Relaxed structures from a DFT study of C on N's site next to a vacancy of N in BN (F-43m)

They can include metastable forms and reference structures, such as a clean host or a free molecule. Learned potentials proposed many of the starting structures, and made any amorphous part.

A periodic cell (B128CN126, charge +2), relaxed in r2SCAN:
255
Lattice="-7.2192 7.2192 7.2192 7.2192 -7.2192 7.2192 7.2192 7.2192 -7.2192" pbc="T T T"
N 8.117 6.316 -6.315
B 7.213 5.421 -5.416
N 8.122 4.527 -4.498
N 6.313 6.32 -4.513
N 4.511 8.124 -4.512
B 5.415 5.418 -3.617
B 5.413 9.022 -3.608
B 3.601 10.822 -3.601
N 6.323 4.505 -2.716
N 4.516 6.313 -2.712
N 4.511 9.922 -2.706
N 2.702 11.727 -2.702
B 7.232 1.796 -1.794
B 10.872 1.837 -1.766
B 1.811 3.604 -1.812
B 5.421 3.603 -1.816
B 9.056 3.649 -1.772
B 3.621 5.404 -1.821
B 7.224 5.417 -1.812
B 5.422 7.214 -1.813
B 3.607 9.022 -1.807
B 1.799 10.821 -1.796
N 0.903 0.902 -0.901
N 8.122 0.904 -0.902
N 11.733 0.909 -0.901
N 2.711 2.702 -0.907
N 6.328 2.697 -0.915
N 9.937 2.717 -0.894
N 0.909 4.515 -0.901
N 4.522 4.502 -0.912
N 8.128 4.511 -0.905
N 2.719 6.306 -0.912
N 6.324 6.311 -0.908
N 4.519 8.115 -0.906
N 2.714 9.914 -0.907
B -0.001 0 0.001
B 3.601 -0.008 0.008
B 7.216 -0.002 0.013
B 10.824 0.008 0.003
B 1.807 1.8 -0.001
B 5.42 1.799 -0.001
B 9.029 1.81 0.014
B 0.008 3.611 0.006
B 3.623 3.594 -0.014
B 7.227 3.604 0
B 1.837 5.382 -0.039
B 5.434 5.4 -0.013
B 3.654 7.192 -0.034
B 1.796 9.013 -0.013
B 5.416 9.018 0.004
B 3.596 10.821 0.009
B 1.799 12.625 0.009
N 4.511 -0.903 0.907
N 8.117 -0.9 0.902
N 11.721 -0.892 0.898
N -0.902 0.905 0.903
N 2.707 0.9 0.902
N 6.318 0.901 0.901
N 9.925 0.909 0.903
N 0.907 2.708 0.903
N 4.518 2.701 0.895
N 8.126 2.707 0.902
N -0.891 4.526 0.913
N 2.718 4.504 0.893
N 6.326 4.504 0.896
N 0.909 6.341 0.92
N 4.531 6.301 0.893
N 2.728 8.096 0.907
N 6.319 8.118 0.903
C 0.93 9.883 0.947
N 4.507 9.917 0.913
B 2.016 7.025 1.595
B -0.204 9.215 1.615
B 3.607 -1.802 1.807
B 7.216 -1.805 1.809
B 10.817 -1.794 1.799
B 1.802 -0.002 1.805
B 5.413 0 1.808
B 9.021 0.004 1.808
B 12.63 0.005 1.804
B 0.001 1.803 1.806
B 3.611 1.799 1.802
B 7.221 1.805 1.808
B 10.83 1.809 1.811
B -1.799 3.611 1.812
B 1.809 3.597 1.8
B 5.425 3.6 1.798
B 9.026 3.612 1.811
B 0.013 5.405 1.815
B 3.652 5.377 1.773
B 7.226 5.41 1.804
B 5.433 7.213 1.803
B 3.631 9.013 1.817
B 1.796 10.843 1.816
N 4.519 -2.703 2.715
N 8.12 -2.706 2.706
N 11.72 -2.7 2.704
N 2.707 -0.9 2.711
N 6.317 -0.901 2.708
N 9.923 -0.899 2.705
N 0.901 0.903 2.706
N 4.511 0.903 2.705
N 8.12 0.904 2.707
N -0.901 2.709 2.709
N 2.706 2.708 2.702
N 6.317 2.707 2.705
N 9.926 2.709 2.71
N -2.708 4.514 2.713
N 0.903 4.513 2.706
N 4.514 4.511 2.701
N 8.122 4.511 2.708
N -0.89 6.335 2.712
N 2.695 6.333 2.7
N 6.321 6.315 2.706
N 4.523 8.119 2.71
N -0.924 9.923 2.708
N 2.728 9.923 2.734
B 3.654 -3.575 3.638
B 7.223 -3.607 3.612
B 1.803 -1.79 3.613
B 5.422 -1.796 3.616
B 9.023 -1.805 3.605
B -0.001 0.002 3.608
B 3.609 0.003 3.609
B 7.218 0.002 3.608
B 10.828 0.001 3.607
B 1.802 1.802 3.606
B 5.411 1.806 3.606
B 9.021 1.805 3.612
B -0.004 3.597 3.612
B 3.605 3.607 3.602
B 7.218 3.61 3.61
B -1.845 5.379 3.639
B 1.795 5.401 3.596
B 5.42 5.416 3.606
B 9.02 5.411 3.615
B 3.631 7.231 3.599
B -1.831 9.025 3.594
B 0.003 10.846 3.587
B -0.208 7.02 3.809
B 2.016 9.235 3.805
N 4.531 -4.502 4.528
N 8.124 -4.511 4.514
N 2.719 -2.697 4.523
N 6.324 -2.701 4.519
N 9.929 -2.711 4.507
N 0.904 -0.898 4.515
N 4.516 -0.897 4.516
N 8.124 -0.905 4.508
N -0.902 0.902 4.511
N 2.703 0.905 4.509
N 6.313 0.905 4.509
N 9.927 0.899 4.51
N 0.898 2.709 4.51
N 4.501 2.713 4.503
N 8.117 2.706 4.514
N -0.911 4.505 4.52
N 2.696 4.524 4.5
N 6.311 4.516 4.508
N -2.717 6.309 4.52
N 0.895 6.337 4.493
N 4.504 6.326 4.503
N 8.12 6.315 4.514
N -0.89 8.117 4.494
N 2.695 8.13 4.496
N -2.706 9.919 4.506
N 0.909 9.909 4.489
B 7.226 -5.413 5.419
B 5.434 -3.596 5.43
B 3.621 -1.788 5.426
B 7.224 -1.797 5.413
B 1.804 0.005 5.415
B 5.415 0.008 5.411
B 9.022 -0.002 5.401
B -0.003 1.802 5.416
B 3.598 1.811 5.404
B 7.213 1.807 5.409
B -1.819 3.594 5.427
B 1.797 3.609 5.408
B 5.402 3.616 5.402
B -3.628 5.401 5.429
B 3.603 5.422 5.407
B 7.216 5.413 5.416
B -5.418 7.215 5.418
B 1.795 7.234 5.429
B 5.42 7.223 5.413
B -3.614 9.019 5.41
B -0.032 5.378 5.451
B -1.845 7.191 5.451
N 6.326 -4.505 6.326
N 4.522 -2.697 6.328
N 2.71 -0.897 6.321
N 6.323 -0.893 6.325
N 0.901 0.904 6.317
N 4.501 0.907 6.311
N 8.122 0.889 6.302
N -0.907 2.703 6.322
N 2.697 2.715 6.309
N 6.292 2.711 6.301
N -2.714 4.504 6.325
N 0.895 4.515 6.315
N 4.499 4.523 6.307
N 8.116 4.508 6.321
N -4.517 6.312 6.322
N -0.911 6.31 6.324
N 2.696 6.329 6.306
N 6.311 6.321 6.314
N -2.708 8.117 6.316
B 5.425 -5.406 7.229
B 3.623 -3.595 7.236
B 1.811 -1.797 7.226
B 5.421 -1.793 7.227
B 0.004 -0.002 7.217
B 3.603 0.007 7.22
B 7.222 0.024 7.203
B 1.799 1.808 7.216
B 5.374 1.827 7.183
B -0.009 3.603 7.227
B 3.593 3.623 7.207
B 7.19 3.612 7.217
B -1.819 5.402 7.235
B 1.797 5.421 7.22
B 5.402 5.427 7.214
N 4.518 -4.504 8.128
N 2.711 -2.702 8.127
N 0.904 -0.903 8.121
N 4.513 -0.896 8.13
N 2.703 0.907 8.12
N 6.295 0.903 8.126
N 0.899 2.709 8.121
N 4.494 2.719 8.111
N -4.505 4.517 8.135
N -0.907 4.508 8.127
N 2.697 4.521 8.115
N 6.292 4.529 8.118
B 3.605 -1.799 9.029
B 1.802 0.002 9.025
B 5.388 0.016 9.024
B 0.002 1.804 9.026
B 3.593 1.812 9.017
B -1.804 3.606 9.031
B 1.799 3.614 9.021
B 5.374 3.647 9.003
N 2.705 -0.902 9.93
N 0.902 0.902 9.927
N 4.502 0.903 9.926
N -0.9 2.707 9.931
N 2.703 2.709 9.923
B 0.005 -0.001 10.831
B 3.593 -0.001 10.831
B -1.786 1.808 10.836
B 1.802 1.805 10.828
B 3.603 3.61 10.822
N -0.898 0.905 11.734
N 2.705 0.9 11.732

A periodic cell (B128CN126, charge +2), relaxed in HSE06:
255
Lattice="-7.1926 7.1926 7.1926 7.1926 -7.1926 7.1926 7.1926 7.1926 -7.1926" pbc="T T T"
B 7.156 5.434 -5.414
N 8.094 4.518 -4.494
N 6.286 6.305 -4.498
B 5.391 5.394 -3.603
N 4.49 2.695 -2.694
N 2.697 4.494 -2.699
N 6.301 4.489 -2.705
N 9.893 4.485 -2.713
N 4.498 6.29 -2.702
N 2.7 8.091 -2.699
B 3.591 1.799 -1.797
B 7.154 1.768 -1.766
B 10.775 1.807 -1.783
B 1.801 3.599 -1.797
B 5.392 3.591 -1.805
B 8.999 3.584 -1.787
B 3.601 5.386 -1.806
B 7.199 5.388 -1.808
B 1.8 7.194 -1.801
B 5.404 7.181 -1.813
B 3.599 8.992 -1.812
N 4.49 0.897 -0.895
N 11.676 0.909 -0.91
N 2.695 2.698 -0.899
N 6.294 2.692 -0.901
N 9.888 2.697 -0.899
N 0.903 4.499 -0.895
N 4.501 4.488 -0.905
N 8.101 4.485 -0.911
N 2.703 6.285 -0.903
N 6.303 6.284 -0.908
N 0.911 8.084 -0.904
N 4.505 8.08 -0.909
N 2.711 9.889 -0.914
B 3.59 0.006 0.001
B 7.179 -0.013 0.016
B 10.781 0.004 0.003
B 1.795 1.804 -0.003
B 5.387 1.792 0.006
B 8.985 1.794 0.013
B 0.006 3.604 0.007
B 3.598 3.592 -0.002
B 7.197 3.589 0
B 1.803 5.393 0.004
B 5.408 5.375 -0.012
B 3.623 7.148 -0.034
B 0.007 7.205 0.008
B 1.81 8.997 -0.016
B 3.573 10.786 -0.017
N 0.888 -0.882 0.889
N 4.49 -0.9 0.907
N 8.085 -0.905 0.905
N 11.678 -0.889 0.895
N 2.694 0.903 0.898
N 6.289 0.895 0.904
N 9.884 0.9 0.899
N 0.898 2.7 0.899
N 4.496 2.695 0.899
N 8.091 2.693 0.899
N -0.896 4.499 0.904
N 2.701 4.493 0.9
N 6.301 4.487 0.893
N 0.908 6.298 0.908
N 4.51 6.275 0.89
N -0.905 8.084 0.912
N 2.722 8.07 0.901
N 6.301 8.082 0.89
C 0.943 9.861 0.943
N 4.473 9.884 0.915
B 3.795 8.775 1.583
B 1.604 10.998 1.605
B 3.581 -1.772 1.798
B 7.192 -1.803 1.804
B 10.785 -1.795 1.798
B 1.791 0.016 1.792
B 5.39 0.005 1.803
B 8.987 -0.002 1.804
B 12.576 0.011 1.793
B -0.004 1.804 1.796
B 3.595 1.801 1.799
B 7.191 1.796 1.804
B 10.785 1.801 1.802
B -1.798 3.599 1.802
B 1.799 3.594 1.8
B 5.398 3.59 1.798
B 8.991 3.595 1.801
B 0.003 5.393 1.804
B 3.602 5.376 1.796
B 7.201 5.385 1.792
B -1.802 7.194 1.801
B 1.808 7.171 1.809
B 5.431 7.151 1.769
B -0.016 8.997 1.811
N 8.09 -2.699 2.699
N 11.685 -2.694 2.696
N 2.696 -0.888 2.697
N 6.293 -0.898 2.702
N 9.888 -0.899 2.697
N 0.897 0.903 2.694
N 4.495 0.901 2.7
N 8.091 0.899 2.7
N 11.685 0.903 2.695
N -0.9 2.698 2.696
N 2.697 2.697 2.698
N 6.295 2.697 2.698
N 9.888 2.698 2.697
N -2.699 4.494 2.698
N 0.899 4.493 2.701
N 4.498 4.491 2.696
N 8.092 4.495 2.695
N -0.904 6.285 2.704
N 2.699 6.283 2.7
N 6.295 6.291 2.692
N -2.7 8.091 2.701
N 0.9 8.07 2.723
N 4.48 8.103 2.691
N -0.915 9.889 2.712
B 7.205 -3.593 3.599
B 10.787 -3.596 3.595
B 1.797 -1.772 3.582
B 5.429 -1.759 3.624
B 8.993 -1.797 3.597
B 0 0.006 3.591
B 3.598 0.016 3.598
B 7.199 0.008 3.605
B 10.788 0 3.594
B -1.798 1.799 3.592
B 1.798 1.801 3.596
B 5.397 1.802 3.601
B 8.99 1.8 3.599
B -0.003 3.592 3.599
B 3.598 3.591 3.598
B 7.193 3.597 3.597
B 10.786 3.597 3.595
B -1.807 5.386 3.602
B 1.795 5.376 3.603
B 5.393 5.389 3.593
B -0.035 7.148 3.623
B 3.585 7.17 3.586
B -1.813 8.992 3.6
B -0.018 10.786 3.574
B 3.8 -3.384 3.801
B 1.583 8.775 3.795
N 8.09 -4.492 4.494
N 6.3 -2.689 4.502
N 0.906 -0.9 4.491
N 4.502 -0.889 4.503
N 8.096 -0.899 4.496
N -0.896 0.897 4.491
N 2.699 0.901 4.496
N 6.298 0.904 4.501
N -2.695 2.695 4.491
N 0.898 2.695 4.497
N 4.497 2.698 4.497
N 8.093 2.701 4.497
N -0.905 4.488 4.502
N 2.695 4.491 4.498
N 6.29 4.5 4.492
N -2.703 6.29 4.499
N 0.889 6.275 4.511
N 4.486 6.301 4.487
N -0.91 8.08 4.506
N 2.69 8.103 4.481
N 0.914 9.884 4.474
N 4.477 9.897 4.478
B 7.193 -5.388 5.389
B 5.43 -3.566 5.43
B 3.623 -1.759 5.43
B 7.207 -1.785 5.406
B 1.802 0.005 5.391
B 5.407 0.017 5.408
B 0.005 1.792 5.388
B 3.6 1.802 5.398
B 7.2 1.803 5.404
B -1.806 3.591 5.393
B 1.797 3.59 5.399
B 5.396 3.598 5.396
B 8.989 3.602 5.389
B -3.604 5.394 5.392
B -0.013 5.375 5.409
B 3.593 5.389 5.394
B 7.187 5.406 5.383
B -1.814 7.181 5.405
B 1.768 7.151 5.432
B 5.387 7.199 5.388
N 8.085 -6.285 6.286
N 6.292 -4.489 6.292
N 4.502 -2.689 6.301
N 2.701 -0.898 6.293
N 6.301 -0.893 6.301
N 0.903 0.895 6.29
N 4.5 0.904 6.299
N -0.901 2.692 6.295
N 2.698 2.697 6.295
N 6.297 2.703 6.298
N -2.706 4.489 6.301
N 0.892 4.487 6.302
N 4.491 4.5 6.291
N 8.088 4.519 6.278
N -4.499 6.305 6.287
N -0.909 6.284 6.304
N 2.691 6.291 6.296
N 6.283 6.306 6.284
N 0.89 8.082 6.301
B 7.18 -7.177 7.181
B 5.388 -5.388 7.194
B 3.598 -3.593 7.205
B 1.804 -1.803 7.193
B 5.406 -1.785 7.208
B 0.015 -0.013 7.18
B 3.604 0.008 7.2
B -1.767 1.768 7.155
B 1.803 1.796 7.192
B 5.403 1.803 7.201
B -0.001 3.589 7.198
B 3.597 3.597 7.193
B 7.189 3.625 7.19
B -5.415 5.434 7.157
B -1.809 5.388 7.199
B 1.791 5.385 7.202
B 5.382 5.406 7.188
N 6.285 -6.285 8.086
N 4.493 -4.492 8.091
N 2.698 -2.699 8.091
N 0.904 -0.905 8.086
N 4.495 -0.899 8.096
N 2.699 0.899 8.091
N 0.898 2.693 8.092
N 4.496 2.701 8.093
N -4.495 4.518 8.095
N -0.912 4.485 8.102
N 2.695 4.495 8.093
N 6.277 4.519 8.089
B 3.596 -1.797 8.994
B 1.803 -0.002 8.988
B 0.012 1.794 8.986
B 3.598 1.8 8.991
B -1.788 3.584 9
B 1.8 3.595 8.992
B 5.388 3.602 8.99
N 2.696 -0.899 9.888
N 0.899 0.9 9.885
N -0.899 2.697 9.889
N 2.696 2.698 9.889
N -2.714 4.485 9.894
B 1.797 -1.795 10.786
B 0.002 0.004 10.782
B 3.593 0 10.789
B -1.784 1.807 10.776
B 1.801 1.801 10.786
N 2.695 -2.694 11.685
N 0.894 -0.889 11.679
N -0.91 0.909 11.677
N 2.694 0.903 11.685
B 1.792 0.011 12.577

A periodic cell (B128CN126, charge +1, net moment 1 μB), relaxed in HSE06:
255
Lattice="-7.1926 7.1926 7.1926 7.1926 -7.1926 7.1926 7.1926 7.1926 -7.1926" pbc="T T T"
N 8.089 6.293 -6.292
B 7.189 5.397 -5.394
N 8.092 4.51 -4.481
N 6.291 6.297 -4.495
N 4.495 8.094 -4.495
B 5.394 5.397 -3.6
B 3.592 10.786 -3.591
N 2.698 4.493 -2.699
N 6.297 4.49 -2.702
N 4.497 6.292 -2.699
N 2.698 8.09 -2.699
N 2.696 11.687 -2.695
B 7.2 1.793 -1.793
B 10.815 1.815 -1.775
B 1.801 3.594 -1.801
B 5.398 3.593 -1.804
B 9.008 3.618 -1.781
B 3.602 5.389 -1.806
B 7.195 5.396 -1.802
B 5.398 7.19 -1.802
B 3.595 8.992 -1.799
B 1.796 10.784 -1.79
N 0.9 0.899 -0.898
N 8.092 0.9 -0.9
N 11.69 0.903 -0.897
N 2.699 2.695 -0.901
N 6.3 2.692 -0.907
N 9.895 2.702 -0.895
N 0.902 4.498 -0.897
N 4.501 4.49 -0.904
N 8.095 4.494 -0.9
N 2.704 6.288 -0.903
N 6.297 6.29 -0.902
N 4.5 8.088 -0.9
N 2.707 9.882 -0.906
B 0 -0.001 0.001
B 3.592 -0.005 0.003
B 7.191 -0.001 0.007
B 10.786 0.005 0.003
B 1.799 1.795 0
B 5.398 1.795 -0.001
B 8.993 1.801 0.008
B 0.005 3.597 0.004
B 3.604 3.588 -0.007
B 7.198 3.593 0
B 1.816 5.378 -0.021
B 5.406 5.386 -0.006
B 3.623 7.176 -0.017
B 1.792 8.984 -0.009
B 5.394 8.988 0.003
B 3.586 10.785 0.005
B 1.796 12.58 0.005
N 4.497 -0.897 0.901
N 8.089 -0.897 0.899
N 11.68 -0.891 0.897
N -0.899 0.901 0.9
N 2.697 0.898 0.899
N 6.295 0.899 0.898
N 9.889 0.903 0.899
N 0.901 2.698 0.9
N 4.499 2.694 0.895
N 8.094 2.697 0.899
N -0.892 4.504 0.905
N 2.703 4.492 0.895
N 6.299 4.49 0.896
N 0.903 6.31 0.912
N 4.507 6.283 0.895
N 2.712 8.071 0.905
C 0.918 9.861 0.929
N 4.492 9.884 0.906
B 1.939 7.065 1.664
B -0.164 9.139 1.65
B 3.595 -1.796 1.798
B 7.19 -1.798 1.8
B 10.781 -1.79 1.796
B 1.796 -0.002 1.798
B 5.394 0 1.799
B 8.989 0.003 1.801
B 12.585 0.003 1.799
B 0.001 1.797 1.799
B 3.597 1.795 1.796
B 7.194 1.798 1.8
B 10.79 1.801 1.802
B -1.795 3.598 1.802
B 1.801 3.589 1.796
B 5.401 3.591 1.795
B 8.992 3.597 1.802
B 0.007 5.39 1.804
B 3.622 5.372 1.782
B 7.197 5.392 1.798
B 5.406 7.189 1.798
B 3.607 8.984 1.806
B 1.792 10.799 1.806
N 4.5 -2.695 2.702
N 8.091 -2.697 2.696
N 11.68 -2.692 2.696
N 2.698 -0.897 2.7
N 6.294 -0.898 2.697
N 9.887 -0.897 2.696
N 0.898 0.9 2.697
N 4.495 0.899 2.696
N 8.091 0.9 2.697
N -0.898 2.699 2.698
N 2.696 2.698 2.694
N 6.294 2.697 2.696
N 9.89 2.698 2.699
N -2.697 4.497 2.7
N 0.9 4.497 2.697
N 4.497 4.494 2.694
N 8.092 4.495 2.698
N -0.89 6.306 2.699
N 2.692 6.302 2.695
N 6.296 6.292 2.697
N 4.503 8.089 2.7
N -0.918 9.885 2.703
N 2.712 9.884 2.718
B 3.623 -3.578 3.614
B 7.195 -3.595 3.598
B 1.795 -1.789 3.599
B 5.398 -1.794 3.599
B 8.989 -1.798 3.594
B -0.001 0.002 3.596
B 3.595 0.002 3.596
B 7.192 0.001 3.596
B 10.788 0.001 3.596
B -1.799 1.798 3.597
B 1.796 1.796 3.594
B 5.392 1.798 3.594
B 8.989 1.799 3.599
B -0.002 3.59 3.598
B 3.594 3.594 3.592
B 7.193 3.596 3.598
B -1.818 5.377 3.611
B 1.794 5.386 3.59
B 5.399 5.395 3.595
B 8.989 5.393 3.6
B 3.611 7.199 3.591
B -1.816 8.991 3.589
B 0.003 10.8 3.58
B -0.119 7.075 3.715
B 1.939 9.125 3.725
N 4.507 -4.491 4.506
N 8.093 -4.495 4.497
N 2.704 -2.692 4.502
N 6.297 -2.694 4.5
N 0.9 -0.894 4.499
N 4.497 -0.897 4.498
N 8.092 -0.902 4.492
N -0.899 0.9 4.495
N 2.694 0.901 4.494
N 6.291 0.899 4.493
N -2.695 2.696 4.494
N 0.896 2.698 4.494
N 4.487 2.7 4.488
N 8.089 2.697 4.497
N -0.902 4.494 4.498
N 2.691 4.502 4.489
N 6.29 4.498 4.493
N -2.701 6.291 4.498
N 0.897 6.304 4.485
N 4.491 6.299 4.491
N -4.497 8.091 4.496
N -0.89 8.091 4.484
N 2.692 8.094 4.488
N -2.698 9.885 4.494
N 0.903 9.878 4.48
B 7.197 -5.394 5.398
B 5.406 -3.589 5.404
B 3.602 -1.789 5.401
B 7.195 -1.793 5.394
B 1.797 0.003 5.395
B 5.394 0.004 5.392
B 8.988 -0.002 5.386
B -0.002 1.797 5.396
B 3.589 1.802 5.388
B 7.189 1.799 5.393
B -1.806 3.589 5.401
B 1.794 3.596 5.391
B 5.387 3.599 5.387
B -3.605 5.388 5.402
B -0.016 5.376 5.414
B 3.593 5.399 5.391
B 7.193 5.394 5.396
B -5.396 7.19 5.397
B -1.818 7.179 5.412
B 1.794 7.2 5.404
B 5.399 7.195 5.395
B -3.599 8.988 5.393
N 6.299 -4.491 6.3
N 4.501 -2.692 6.3
N 2.698 -0.896 6.296
N 6.297 -0.894 6.299
N 0.898 0.901 6.294
N 4.487 0.901 6.289
N 8.092 0.885 6.28
N -0.902 2.696 6.296
N 2.691 2.701 6.289
N 6.274 2.699 6.28
N -2.699 4.492 6.297
N 0.895 4.497 6.293
N 4.487 4.502 6.288
N 8.088 4.498 6.291
N -4.497 6.292 6.296
N -0.902 6.291 6.296
N 2.691 6.301 6.287
N 6.29 6.297 6.292
N -2.697 8.09 6.293
B 5.401 -5.39 7.199
B 3.604 -3.588 7.202
B 1.801 -1.794 7.196
B 5.398 -1.792 7.197
B 0.002 -0.001 7.192
B 3.592 0.004 7.193
B 7.195 0.017 7.182
B 1.794 1.8 7.191
B 5.368 1.813 7.167
B -0.005 3.593 7.197
B 3.586 3.605 7.185
B 7.177 3.598 7.192
B -1.806 5.389 7.2
B 1.794 5.398 7.194
B 5.387 5.403 7.191
N 4.499 -4.491 8.095
N 2.699 -2.695 8.095
N 0.9 -0.9 8.092
N 4.495 -0.897 8.097
N -0.898 0.897 8.093
N 2.694 0.901 8.091
N 6.275 0.894 8.097
N 0.897 2.698 8.091
N 4.484 2.704 8.085
N -4.486 4.503 8.1
N -0.902 4.493 8.094
N 2.691 4.501 8.088
N 6.274 4.51 8.09
B 3.593 -1.796 8.994
B 1.797 0.001 8.991
B 5.377 0.008 8.991
B 0.001 1.798 8.992
B 3.586 1.803 8.987
B -1.799 3.594 8.994
B 1.794 3.599 8.989
B 5.368 3.623 8.976
N 2.696 -0.899 9.891
N 0.899 0.9 9.89
N 4.488 0.899 9.89
N -0.898 2.697 9.893
N 2.694 2.699 9.888
B 0.004 -0.001 10.79
B 3.587 -0.001 10.79
B -1.787 1.799 10.794
B 1.797 1.798 10.789
B 3.592 3.597 10.786
N 0.899 -0.898 11.688
N -0.896 0.9 11.69
